Relaxed surfaces of GdAl3 (Pm-3m)

Miller indices refer to the conventional cell with roughly a = 4.3 Å. A slab's termination, or an adsorbate's site, needn't be the most stable one. Unless it was free, the lattice is the bulk crystal's, which may come from another functional.

A (111) slab (30 Al and 10 Gd atoms), relaxed in r2SCAN:
40
Lattice="6.022 0 0 0 10.4304 0 0 0 25.2139" pbc="T T F"
Gd 0 0.005 7.619
Gd 3.011 5.22 7.619
Al 3.011 0.112 7.697
Al 1.606 2.553 7.697
Al 4.416 2.553 7.697
Al 0 5.327 7.697
Al 1.405 7.769 7.697
Al 4.617 7.769 7.697
Al 1.522 0.875 10.111
Al 4.5 0.875 10.111
Gd 0 3.476 10.142
Al 3.011 3.47 10.115
Al 1.489 6.09 10.111
Al 4.533 6.09 10.111
Al 0 8.685 10.115
Gd 3.011 8.691 10.142
Al 0 1.738 12.607
Gd 3.011 1.738 12.607
Al 1.506 4.346 12.607
Al 4.517 4.346 12.607
Gd 0 6.954 12.607
Al 3.011 6.954 12.607
Al 1.506 9.561 12.607
Al 4.517 9.561 12.607
Gd 0 0.001 15.072
Al 3.011 0.007 15.099
Al 1.522 2.602 15.103
Al 4.5 2.602 15.103
Al 0 5.222 15.099
Gd 3.011 5.216 15.072
Al 1.489 7.817 15.103
Al 4.533 7.817 15.103
Al 1.606 0.923 17.517
Al 4.416 0.923 17.517
Al 3.011 3.365 17.517
Al 1.405 6.139 17.517
Al 4.617 6.139 17.517
Al 0 8.58 17.517
Gd 0 3.472 17.595
Gd 3.011 8.687 17.595

A (211) slab (18 Al and 6 Gd atoms), relaxed in r2SCAN:
24
Lattice="6.022 0 0 0 7.3754 0 0 0 25.8104" pbc="T T F"
Gd 2.885 4.626 8.446
Al 2.886 1.438 8.46
Al 5.896 4.946 8.604
Al 1.219 7.048 9.392
Al 4.552 7.047 9.394
Gd 5.895 2.326 10.095
Al 2.884 2.72 10.7
Al 1.305 4.898 11.13
Al 4.463 4.898 11.131
Gd 2.884 0.013 11.952
Al 5.895 7.333 12.011
Al 1.379 2.459 12.905
Al 4.39 2.459 12.905
Al 2.884 4.961 13.799
Gd 5.895 4.905 13.857
Al 1.453 0.02 14.679
Al 4.316 0.02 14.68
Al 5.895 2.198 15.108
Gd 2.884 2.592 15.714
Al 1.54 5.247 16.416
Al 4.229 5.246 16.416
Al 2.884 7.348 17.205
Al 5.896 3.48 17.348
Gd 5.895 0.292 17.363

A (221) slab (48 Al and 16 Gd atoms), relaxed in r2SCAN with the first 20 atoms held:
64
Lattice="9.5216 0 0 3.8086 11.4259 0 0 0 26.7352" pbc="T T F"
Al 0.952 1.27 11.948
Al 1.904 4.126 11.948
Al 2.856 6.983 11.948
Al 3.809 9.839 11.948
Gd 7.617 0.635 12.658
Al 8.569 3.491 12.658
Gd 9.522 6.348 12.658
Al 10.474 9.204 12.658
Al 4.761 0 13.368
Al 5.713 2.856 13.368
Al 6.665 5.713 13.368
Al 7.617 8.569 13.368
Al 2.856 2.222 14.077
Gd 3.809 5.078 14.077
Al 4.761 7.935 14.077
Gd 5.713 10.791 14.077
Al 9.522 1.587 14.787
Al 10.474 4.443 14.787
Al 11.426 7.3 14.787
Al 12.378 10.156 14.787
Al 3.965 1.849 7.908
Al 5.869 7.562 7.908
Gd 5.786 4.417 8.37
Gd 7.69 10.13 8.37
Al 6.432 1.024 8.768
Al 8.336 6.737 8.768
Al 1.84 0.826 9.121
Al 2.877 3.946 9.117
Al 3.744 6.539 9.121
Al 4.781 9.659 9.117
Gd 9.428 3.206 9.701
Gd 11.333 8.919 9.701
Al 8.816 0.235 9.754
Al 10.72 5.948 9.754
Al 6.633 2.745 10.749
Al 8.537 8.458 10.749
Al 7.465 5.242 10.756
Al 9.369 10.955 10.756
Gd 3.837 1.894 11.22
Al 4.684 4.785 11.193
Gd 5.741 7.607 11.22
Al 6.588 10.498 11.193
Al 6.742 0.928 15.542
Gd 7.589 3.819 15.515
Al 8.646 6.641 15.542
Gd 9.494 9.532 15.515
Al 3.961 0.47 15.979
Al 4.793 2.968 15.986
Al 5.866 6.183 15.979
Al 6.698 8.681 15.986
Gd 1.997 2.507 17.034
Al 2.61 5.479 16.982
Gd 3.902 8.22 17.034
Al 4.514 11.192 16.982
Al 8.549 1.767 17.619
Al 9.586 4.887 17.614
Al 10.453 7.48 17.619
Al 11.49 10.6 17.614
Al 4.993 4.689 17.967
Al 6.897 10.402 17.967
Gd 5.64 1.296 18.364
Gd 7.544 7.009 18.364
Al 7.461 3.864 18.826
Al 9.365 9.577 18.826

A (210) slab (36 Al and 12 Gd atoms), relaxed in r2SCAN:
48
Lattice="8.5164 0 0 0 9.5216 0 0 0 26.8059" pbc="T T F"
Gd 0.088 5.886 7.754
Al 1.691 8.626 8.51
Al 7.001 8.626 8.509
Al 4.346 8.128 8.633
Al 2.228 3.883 8.723
Al 6.463 3.883 8.723
Gd 4.346 1.678 9.313
Gd 0.087 1.761 9.39
Al 2.348 6.341 9.647
Al 6.344 6.341 9.647
Al 4.346 4.618 10.405
Al 0.087 4.669 10.488
Al 2.243 0.157 10.861
Al 6.448 0.156 10.86
Al 2.23 2.867 11.389
Al 6.461 2.866 11.388
Gd 0.087 7.604 11.369
Gd 4.345 7.575 11.55
Al 0.087 0.986 12.419
Al 2.206 5.688 12.449
Al 6.485 5.688 12.448
Al 4.346 0.98 12.455
Gd 0.087 3.807 13.392
Gd 4.345 3.81 13.413
Al 2.216 8.569 13.403
Al 6.475 8.57 13.402
Al 2.227 1.929 14.358
Al 6.464 1.929 14.357
Al 0.088 6.637 14.35
Al 4.345 6.632 14.387
Gd 0.087 0.043 15.256
Gd 4.346 0.013 15.436
Al 2.203 4.751 15.417
Al 6.488 4.75 15.417
Al 2.19 7.462 15.947
Al 6.501 7.46 15.944
Al 4.345 2.948 16.317
Al 0.088 2.999 16.4
Al 2.086 1.275 17.159
Al 6.606 1.278 17.157
Gd 4.346 5.857 17.415
Gd 0.087 5.939 17.492
Al 2.205 3.734 18.082
Al 6.487 3.735 18.082
Al 0.091 9.01 18.173
Al 2.747 8.513 18.298
Al 5.952 8.513 18.294
Gd 4.347 1.732 19.052
